Relaxed structures from a DFT study of these cases:
- MoO2Cl2 adsorbed on a full inhibitor layer of pinacolborane (bound by HBpin + H* → BC6H12O2* + H2; 1.7 per nm²) on amorphous Si3N4 with 4.3 NH2 and 4.3 NH per nm²
- the reaction N-H* + MoO2Cl2 → N-MoO2Cl* + HCl at a full inhibitor layer of pinacolborane (bound by HBpin + H* → BC6H12O2* + H2; 1.7 per nm²) on amorphous Si3N4 with 4.3 NH2 and 4.3 NH per nm²
- the reaction N-[C6H12BO2]* + MoO2Cl2 → N-MoOCl2(O[C6H12BO2])* at a full inhibitor layer of pinacolborane (bound by HBpin + H* → BC6H12O2* + H2; 1.7 per nm²) on amorphous Si3N4 with 4.3 NH2 and 4.3 NH per nm²
- MoO2Cl2 adsorbed on a full inhibitor layer of pinacolborane (bound by HBpin + H* → BC6H12O2* + H2; 1.7 per nm²), less one molecule per cell, on amorphous Si3N4 with 4.3 NH2 and 4.3 NH per nm²
- the reaction N-H* + MoO2Cl2 → N-MoO2Cl* + HCl at a full inhibitor layer of pinacolborane (bound by HBpin + H* → BC6H12O2* + H2; 1.7 per nm²), less one molecule per cell, on amorphous Si3N4 with 4.3 NH2 and 4.3 NH per nm²
- the reaction N-[C6H12BO2]* + MoO2Cl2 → N-MoOCl2(O[C6H12BO2])* at a full inhibitor layer of pinacolborane (bound by HBpin + H* → BC6H12O2* + H2; 1.7 per nm²), less one molecule per cell, on amorphous Si3N4 with 4.3 NH2 and 4.3 NH per nm²

They can include metastable forms and reference structures, such as a clean host or a free molecule. Learned potentials proposed many of the starting structures, and made any amorphous part.

A slab (BC6Cl2H39MoN46O4Si31), relaxed in r2SCAN+rVV10 with the first 39 atoms held:
130
Lattice="10.7284 0 0 0.5929 10.8538 0 0 0 27.5" pbc="T T F"
H 2.188 4.547 6
H 5.754 2.33 6.18
H 10.494 4.261 6.169
H 3.997 7.335 6.398
H 6.981 8.052 6.417
H 3.483 2.948 6.589
H 6.258 10.457 6.727
H 5.228 4.859 6.786
Si 1.007 4.577 6.898
H 1.956 8.568 7.009
H 10.335 1.802 7.178
N 3.734 6.919 7.282
Si 5.192 1.868 7.478
N 3.711 2.662 7.536
N 8.811 6.255 7.483
H 2.967 10.382 7.474
N 5.474 0.144 7.553
H 8.732 0.884 7.605
H 11.187 8.916 7.608
N 0.959 6.191 7.706
Si 7.428 7.49 7.714
N 8.138 0.096 7.828
Si 4.791 5.75 7.882
Si 2.231 7.385 7.867
N 10.335 8.554 8.019
N 1.193 3.546 8.275
Si 10.277 6.88 8.401
N 3.258 10.443 8.433
Si 10.619 2.415 8.501
N 6.178 6.616 8.522
Si 6.697 0.455 8.707
N 6.376 2.136 8.839
Si 2.889 3.427 8.774
Si 9.291 9.658 8.783
Si 8.696 4.95 8.914
N 7.897 8.588 8.904
N 9.094 3.269 8.985
N 3.942 4.813 9.137
N 2.371 7.853 9.543
Si 2.277 0.801 9.616
N 0.555 1.144 9.553
Si 3.484 9.262 9.636
Si 7.497 3.031 9.827
N 9.786 5.972 9.784
N 7.273 4.74 9.892
N 3.095 2.269 10.005
N 4.978 8.625 10.003
Si 6.635 8.919 10.041
Si 6.421 6.202 10.221
N 7.103 10.536 10.342
N 9.653 10.54 10.3
Si 3.92 5.085 10.828
N 3.445 10.571 10.809
Si 10.546 0.259 10.881
Si 1.97 7.056 11.1
N 7.019 7.597 11.113
N 5.005 6.279 11.246
N 2.298 5.328 11.293
N 7.788 2.445 11.442
Si 10.013 5.748 11.438
Si 8.438 10.341 11.493
Si 3.635 2.459 11.644
N 4.65 3.79 11.637
Si 4.705 7.943 11.625
N 0.985 9.659 11.561
N 11.11 7.039 11.741
N 10.489 4.112 11.787
N 3.032 7.992 12.133
Si 9.451 2.742 12.25
N 4.725 1.284 12.285
N 10.497 1.341 12.254
N 8.973 8.867 12.319
Si 4.367 10.702 12.285
Si 1.409 4.248 12.39
Si 10.636 8.57 12.365
Si 6.451 1.743 12.5
H 4.973 4.1 12.547
N 8.698 6.032 12.502
N 2.195 2.704 12.578
Si 7.912 7.537 12.559
N 5.256 9.279 12.6
Si 2.139 9.355 12.829
N 7.383 0.373 12.889
Si 1.272 1.387 13.269
H 8.635 5.44 13.317
N 2.921 10.815 13.318
H 5.792 9.143 13.453
H 7.836 10.648 13.707
N 0.848 8.769 13.834
N 6.434 2.783 13.91
N 9.082 3.07 13.942
N 1.244 4.836 14.008
H 7.463 3.084 14.073
H 0.916 5.79 14.112
N 7.124 7.759 14.072
H 9.706 3.793 14.298
H 6.371 7.159 14.388
H 9.277 2.246 14.509
H 2.084 4.72 14.565
H 7.794 7.891 14.824
N 0.822 1.652 14.904
O 3.98 3.984 14.988
H 0.86 2.604 15.245
B 0.493 8.615 15.182
H 4.004 5.632 15.337
Mo 5.312 2.957 15.396
H 1.282 1.025 15.55
Cl 4.009 6.927 15.591
O 10.012 8.032 15.559
Cl 4.62 0.915 16.114
O 1.241 9.023 16.263
O 6.245 3.732 16.561
H 9.985 5.691 16.657
H 0.918 6.297 16.772
H 9.85 10.538 16.792
C 10.1 7.802 16.993
C 10.638 6.39 17.182
H 8.079 7.117 17.242
H 8.247 8.878 17.32
C 11.122 8.902 17.434
C 8.715 7.933 17.593
C 10.465 10.26 17.65
H 10.653 0.16 17.762
H 10.664 6.11 18.237
H 1.857 7.643 18.408
H 9.845 10.269 18.547
C 1.259 8.527 18.62
H 8.76 7.87 18.682
H 1.938 9.35 18.848
H 0.643 8.339 19.501

A slab (BC6ClH38MoN46O4Si31), relaxed in r2SCAN+rVV10 with the first 39 atoms held:
128
Lattice="10.7284 0 0 0.5929 10.8538 0 0 0 27.5" pbc="T T F"
H 2.188 4.547 6
H 5.754 2.33 6.18
H 10.494 4.261 6.169
H 3.997 7.335 6.398
H 6.981 8.052 6.417
H 3.483 2.948 6.589
H 6.258 10.457 6.727
H 5.228 4.859 6.786
Si 1.007 4.577 6.898
H 1.956 8.568 7.009
H 10.335 1.802 7.178
N 3.734 6.919 7.282
Si 5.192 1.868 7.478
N 3.711 2.662 7.536
N 8.811 6.255 7.483
H 2.967 10.382 7.474
N 5.474 0.144 7.553
H 8.732 0.884 7.605
H 11.187 8.916 7.608
N 0.959 6.191 7.706
Si 7.428 7.49 7.714
N 8.138 0.096 7.828
Si 4.791 5.75 7.882
Si 2.231 7.385 7.867
N 10.335 8.554 8.019
N 1.193 3.546 8.275
Si 10.277 6.88 8.401
N 3.258 10.443 8.433
Si 10.619 2.415 8.501
N 6.178 6.616 8.522
Si 6.697 0.455 8.707
N 6.376 2.136 8.839
Si 2.889 3.427 8.774
Si 9.291 9.658 8.783
Si 8.696 4.95 8.914
N 7.897 8.588 8.904
N 9.094 3.269 8.985
N 3.942 4.813 9.137
N 2.371 7.853 9.543
Si 2.275 0.8 9.617
N 0.553 1.144 9.556
Si 3.483 9.263 9.635
Si 7.497 3.031 9.829
N 9.788 5.971 9.783
N 7.272 4.74 9.891
N 3.1 2.265 9.999
N 4.977 8.625 10.003
Si 6.634 8.919 10.04
Si 6.421 6.201 10.219
N 7.1 10.536 10.341
N 9.651 10.538 10.302
Si 3.918 5.085 10.827
N 3.44 10.568 10.812
Si 10.54 0.263 10.885
Si 1.967 7.055 11.099
N 7.02 7.595 11.108
N 5.006 6.278 11.247
N 2.293 5.329 11.281
N 7.785 2.45 11.445
Si 10.015 5.746 11.439
Si 8.433 10.345 11.495
Si 3.63 2.452 11.642
N 4.637 3.788 11.638
Si 4.703 7.942 11.622
N 0.98 9.662 11.569
N 11.107 7.041 11.742
N 10.492 4.114 11.793
N 3.03 7.984 12.142
N 4.72 1.28 12.289
N 10.484 1.341 12.259
Si 9.445 2.749 12.263
N 8.965 8.869 12.324
Si 4.363 10.699 12.288
Si 1.415 4.242 12.383
Si 10.63 8.572 12.368
Si 6.448 1.752 12.505
H 4.996 4.076 12.541
N 8.696 6.027 12.498
N 2.18 2.69 12.554
Si 7.914 7.532 12.551
N 5.251 9.275 12.601
Si 2.134 9.352 12.834
N 7.38 0.379 12.889
Si 1.262 1.384 13.267
H 8.628 5.419 13.301
N 2.917 10.811 13.324
H 5.782 9.13 13.457
H 7.84 10.662 13.713
N 0.842 8.757 13.84
N 6.367 2.802 13.9
N 9.085 3.118 13.94
N 1.307 4.836 14.005
H 7.334 3.18 14.085
H 1.047 5.81 14.115
N 7.116 7.737 14.067
H 9.771 3.782 14.295
H 6.491 7.014 14.399
H 9.167 2.291 14.528
H 2.128 4.636 14.569
H 7.793 7.954 14.794
N 0.819 1.638 14.906
O 3.723 3.298 15.15
H 0.81 2.599 15.224
B 11.186 8.61 15.18
Mo 5.255 2.611 15.429
H 1.382 1.084 15.537
O 9.903 8.184 15.531
Cl 5.085 0.402 15.988
O 1.246 8.856 16.283
H 9.514 5.842 16.559
O 6.018 3.473 16.66
H 0.515 6.188 16.705
H 10.076 10.646 16.823
C 9.936 7.904 16.956
C 10.257 6.422 17.11
H 7.838 7.498 17.192
H 8.244 9.22 17.277
C 11.097 8.833 17.439
C 8.577 8.219 17.549
C 10.637 10.266 17.678
H 0.194 0.045 17.812
H 10.227 6.112 18.156
H 1.611 7.353 18.413
H 8.608 8.145 18.638
C 1.146 8.312 18.63
H 10.015 10.344 18.572
H 1.932 9.022 18.889
H 0.49 8.199 19.497

A slab (BC6Cl2H39MoN46O4Si31), relaxed in r2SCAN+rVV10 with the first 39 atoms held:
130
Lattice="10.7284 0 0 0.5929 10.8538 0 0 0 27.5" pbc="T T F"
H 2.188 4.547 6
H 5.754 2.33 6.18
H 10.494 4.261 6.169
H 3.997 7.335 6.398
H 6.981 8.052 6.417
H 3.483 2.948 6.589
H 6.258 10.457 6.727
H 5.228 4.859 6.786
Si 1.007 4.577 6.898
H 1.956 8.568 7.009
H 10.335 1.802 7.178
N 3.734 6.919 7.282
Si 5.192 1.868 7.478
N 3.711 2.662 7.536
N 8.811 6.255 7.483
H 2.967 10.382 7.474
N 5.474 0.144 7.553
H 8.732 0.884 7.605
H 11.187 8.916 7.608
N 0.959 6.191 7.706
Si 7.428 7.49 7.714
N 8.138 0.096 7.828
Si 4.791 5.75 7.882
Si 2.231 7.385 7.867
N 10.335 8.554 8.019
N 1.193 3.546 8.275
Si 10.277 6.88 8.401
N 3.258 10.443 8.433
Si 10.619 2.415 8.501
N 6.178 6.616 8.522
Si 6.697 0.455 8.707
N 6.376 2.136 8.839
Si 2.889 3.427 8.774
Si 9.291 9.658 8.783
Si 8.696 4.95 8.914
N 7.897 8.588 8.904
N 9.094 3.269 8.985
N 3.942 4.813 9.137
N 2.371 7.853 9.543
Si 2.255 0.791 9.618
N 0.534 1.133 9.559
Si 3.491 9.257 9.627
Si 7.496 3.03 9.839
N 9.804 5.963 9.791
N 7.272 4.74 9.885
N 3.076 2.253 9.99
N 4.982 8.632 10.018
Si 6.645 8.912 10.044
Si 6.427 6.199 10.218
N 7.096 10.531 10.342
N 9.635 10.514 10.323
Si 3.913 5.098 10.822
N 3.406 10.547 10.816
Si 10.504 0.289 10.895
Si 1.965 7.053 11.093
N 7.042 7.587 11.1
N 5.01 6.281 11.243
N 2.282 5.342 11.256
N 7.787 2.462 11.454
Si 10.028 5.731 11.455
Si 8.406 10.353 11.522
Si 3.641 2.447 11.619
N 4.617 3.792 11.596
Si 4.721 7.936 11.632
N 0.943 9.685 11.612
N 10.528 4.11 11.835
N 11.108 7.057 11.761
N 3.029 7.984 12.138
N 4.734 1.274 12.234
N 10.464 1.352 12.271
Si 9.424 2.778 12.288
Si 4.383 10.712 12.265
Si 1.468 4.256 12.407
Si 10.603 8.567 12.364
N 8.942 8.866 12.382
Si 6.444 1.785 12.543
H 5.08 4.027 12.467
N 8.7 6.003 12.497
N 2.207 2.675 12.563
Si 7.9 7.495 12.572
N 5.264 9.281 12.601
Si 2.179 9.38 12.768
N 7.367 0.399 12.902
Si 1.252 1.401 13.238
H 8.662 5.368 13.287
N 2.932 10.826 13.313
H 5.623 9.101 13.531
H 7.821 10.709 13.746
N 6.189 2.883 13.824
N 8.998 3.201 13.917
N 1.64 4.955 13.942
N 0.889 8.767 13.879
N 7.03 7.555 14.044
H 1.556 5.942 14.126
H 6.908 3.508 14.155
H 5.325 2.907 14.339
H 8.579 2.446 14.449
H 9.825 3.495 14.429
H 6.797 6.685 14.499
H 7.306 8.248 14.733
N 0.761 1.814 14.831
H 1.496 4.408 14.777
H 10.647 1.346 15.146
H 4.817 0.896 15.517
H 1.475 1.639 15.528
H 4.674 10.14 15.529
O 9.824 10.122 15.557
Mo 0.597 8.921 15.701
O 7.428 10.079 15.689
C 4.592 0.031 16.141
B 8.672 10.333 16.243
H 6.688 2.019 16.272
Cl 1.988 7.122 16.319
O 1.696 10.016 16.331
H 5.757 8.275 16.595
C 6.439 10.299 16.754
H 3.89 0.33 16.923
Cl 9.694 7.631 16.866
C 6.484 1.873 17.334
C 6.141 8.941 17.37
O 8.014 0.049 17.482
H 5.482 2.249 17.549
C 6.622 0.407 17.72
H 7.036 8.496 17.804
H 7.203 2.456 17.91
H 5.373 9.025 18.14
C 6.314 0.206 19.188
H 5.255 0.382 19.383
H 7.163 10.054 19.514
H 6.892 0.916 19.78

A slab (BC6Cl2H39MoN46O4Si31), relaxed in r2SCAN+rVV10 with the first 39 atoms held:
130
Lattice="10.7284 0 0 0.5929 10.8538 0 0 0 27.5" pbc="T T F"
H 2.188 4.547 6
H 5.754 2.33 6.18
H 10.494 4.261 6.169
H 3.997 7.335 6.398
H 6.981 8.052 6.417
H 3.483 2.948 6.589
H 6.258 10.457 6.727
H 5.228 4.859 6.786
Si 1.007 4.577 6.898
H 1.956 8.568 7.009
H 10.335 1.802 7.178
N 3.734 6.919 7.282
Si 5.192 1.868 7.478
N 3.711 2.662 7.536
N 8.811 6.255 7.483
H 2.967 10.382 7.474
N 5.474 0.144 7.553
H 8.732 0.884 7.605
H 11.187 8.916 7.608
N 0.959 6.191 7.706
Si 7.428 7.49 7.714
N 8.138 0.096 7.828
Si 4.791 5.75 7.882
Si 2.231 7.385 7.867
N 10.335 8.554 8.019
N 1.193 3.546 8.275
Si 10.277 6.88 8.401
N 3.258 10.443 8.433
Si 10.619 2.415 8.501
N 6.178 6.616 8.522
Si 6.697 0.455 8.707
N 6.376 2.136 8.839
Si 2.889 3.427 8.774
Si 9.291 9.658 8.783
Si 8.696 4.95 8.914
N 7.897 8.588 8.904
N 9.094 3.269 8.985
N 3.942 4.813 9.137
N 2.371 7.853 9.543
Si 2.256 0.791 9.618
N 0.533 1.133 9.559
Si 3.492 9.257 9.626
Si 7.497 3.03 9.838
N 9.802 5.966 9.79
N 7.272 4.74 9.885
N 3.075 2.253 9.992
N 4.983 8.633 10.019
Si 6.646 8.912 10.044
Si 6.427 6.199 10.218
N 7.096 10.531 10.343
N 9.636 10.513 10.324
Si 3.915 5.096 10.823
N 3.406 10.546 10.817
Si 10.505 0.288 10.895
Si 1.967 7.052 11.093
N 7.043 7.587 11.1
N 5.011 6.281 11.242
N 2.284 5.341 11.259
N 7.789 2.46 11.454
Si 10.027 5.73 11.453
Si 8.406 10.35 11.523
Si 3.642 2.449 11.622
N 4.619 3.792 11.597
Si 4.722 7.935 11.632
N 0.943 9.684 11.614
N 10.527 4.105 11.819
N 11.109 7.055 11.76
N 3.03 7.983 12.138
N 4.736 1.274 12.237
N 10.466 1.35 12.273
Si 9.427 2.778 12.283
Si 4.385 10.713 12.264
Si 1.462 4.257 12.405
Si 10.604 8.564 12.365
N 8.944 8.863 12.385
Si 6.448 1.785 12.54
H 5.084 4.016 12.473
N 8.702 6 12.496
N 2.208 2.68 12.568
Si 7.901 7.491 12.572
N 5.265 9.281 12.602
Si 2.182 9.381 12.766
N 7.368 0.397 12.903
Si 1.254 1.402 13.239
H 8.661 5.362 13.284
N 2.933 10.826 13.313
H 5.615 9.1 13.535
H 7.819 10.704 13.745
N 6.197 2.91 13.801
N 9.013 3.205 13.916
N 1.572 4.96 13.941
N 0.892 8.765 13.88
N 7.03 7.547 14.044
H 1.556 5.948 14.13
H 6.955 3.477 14.153
H 5.406 2.829 14.417
H 9.841 3.528 14.41
H 8.629 2.439 14.459
H 6.807 6.675 14.501
H 7.299 8.246 14.73
N 0.768 1.814 14.834
H 1.508 4.409 14.782
H 10.659 1.343 15.158
H 4.809 0.843 15.492
H 1.488 1.64 15.525
H 4.68 10.083 15.535
O 9.834 10.104 15.568
Mo 0.62 8.919 15.704
O 7.438 10.052 15.693
C 5.187 10.842 16.133
H 6.705 1.987 16.235
B 8.68 10.315 16.248
Cl 2.045 7.136 16.301
O 1.716 10.024 16.32
H 5.78 8.244 16.62
C 6.446 10.275 16.754
H 3.89 0.295 16.91
Cl 9.751 7.626 16.907
C 6.482 1.859 17.297
C 6.159 8.922 17.387
O 8.015 0.042 17.482
H 5.476 2.236 17.49
C 6.621 0.4 17.708
H 7.06 8.489 17.823
H 7.191 2.456 17.872
H 5.393 9.009 18.157
C 6.306 0.223 19.178
H 5.246 0.403 19.366
H 7.152 10.075 19.52
H 6.883 0.941 19.762
